Relaxed point defects in BaMoO3 (Pm-3m)

Each is one defect in a periodic cell, named by the atoms that it adds and removes. Nearby atoms may have rearranged, and its site needn't be the most stable one. Unless it was free, the lattice is the bulk crystal's, which may come from another functional.

One O vacancy (Ba16Mo16O47), relaxed in r2SCAN:
79
Lattice="8.0298 -8.1479 0 8.0298 0 8.1479 16.0596 -16.2958 16.2958" pbc="T T T"
Ba 4.007 -4.067 0.003
O 8.037 -6.153 2.037
O 6.022 -4.074 2.037
Mo 2.007 -1.984 2.037
Ba 12.037 -12.215 4.071
O 10.037 -10.156 4.082
Ba 12.053 -8.148 4.098
O 6.026 -6.107 4.075
O 10.037 -6.14 4.082
O 6.019 -2.041 4.076
Mo 10.037 -10.179 6.115
O 12.043 -10.188 6.118
O 10.037 -8.148 6.141
Mo 6.022 -6.105 6.111
O 8.032 -6.108 6.118
Mo 10.037 -6.117 6.115
O 12.043 -6.108 6.118
O 6.022 -4.075 6.111
O 10.037 -4.075 6.111
Mo 6.022 -2.043 6.111
O 6.022 0 6.111
O 14.049 -14.255 8.147
O 14.056 -10.189 8.145
Ba 12.06 -8.148 8.143
O 10.037 -10.173 8.178
O 10.037 -6.123 8.179
Ba 8.038 -4.067 8.151
O 16.057 -14.268 10.185
O 14.052 -12.222 10.185
Mo 10.037 -10.175 10.185
O 12.047 -10.177 10.185
Mo 14.055 -10.181 10.185
O 16.067 -10.143 10.185
O 10.037 -8.149 10.185
O 14.045 -8.148 10.185
Mo 10.037 -6.121 10.185
O 12.047 -6.12 10.185
Mo 14.055 -6.115 10.185
O 10.037 -4.146 10.185
O 18.067 -18.321 12.191
O 14.049 -14.255 12.223
O 18.067 -14.271 12.191
Ba 16.067 -12.215 12.219
O 14.056 -10.189 12.224
Ba 12.06 -8.148 12.227
Ba 16.052 -8.148 12.246
O 18.067 -16.295 14.229
Mo 18.067 -18.327 14.255
O 20.072 -18.336 14.252
Mo 14.052 -14.253 14.259
O 16.062 -14.256 14.252
Mo 18.067 -14.265 14.255
O 20.072 -14.256 14.252
O 14.052 -12.223 14.259
O 18.067 -12.223 14.259
Mo 14.052 -10.191 14.259
O 16.062 -10.188 14.266
O 14.052 -8.148 14.259
O 22.085 -22.403 16.294
O 18.067 -18.304 16.288
O 22.079 -18.337 16.293
Ba 20.083 -16.296 16.272
Ba 24.075 -16.296 16.29
O 18.067 -14.288 16.288
Ba 16.067 -12.229 16.299
Ba 20.067 -12.229 16.299
O 20.067 -18.291 18.333
Mo 22.079 -18.329 18.333
O 24.087 -18.324 18.333
O 22.09 -16.296 18.333
Mo 18.067 -14.311 18.333
O 20.067 -14.301 18.333
Mo 22.079 -14.263 18.333
O 18.067 -12.15 18.333
Ba 24.097 -20.377 20.367
Ba 28.097 -20.377 20.367
Ba 24.075 -16.296 20.375
O 24.092 -18.336 22.4
Ba 24.081 -16.296 24.42
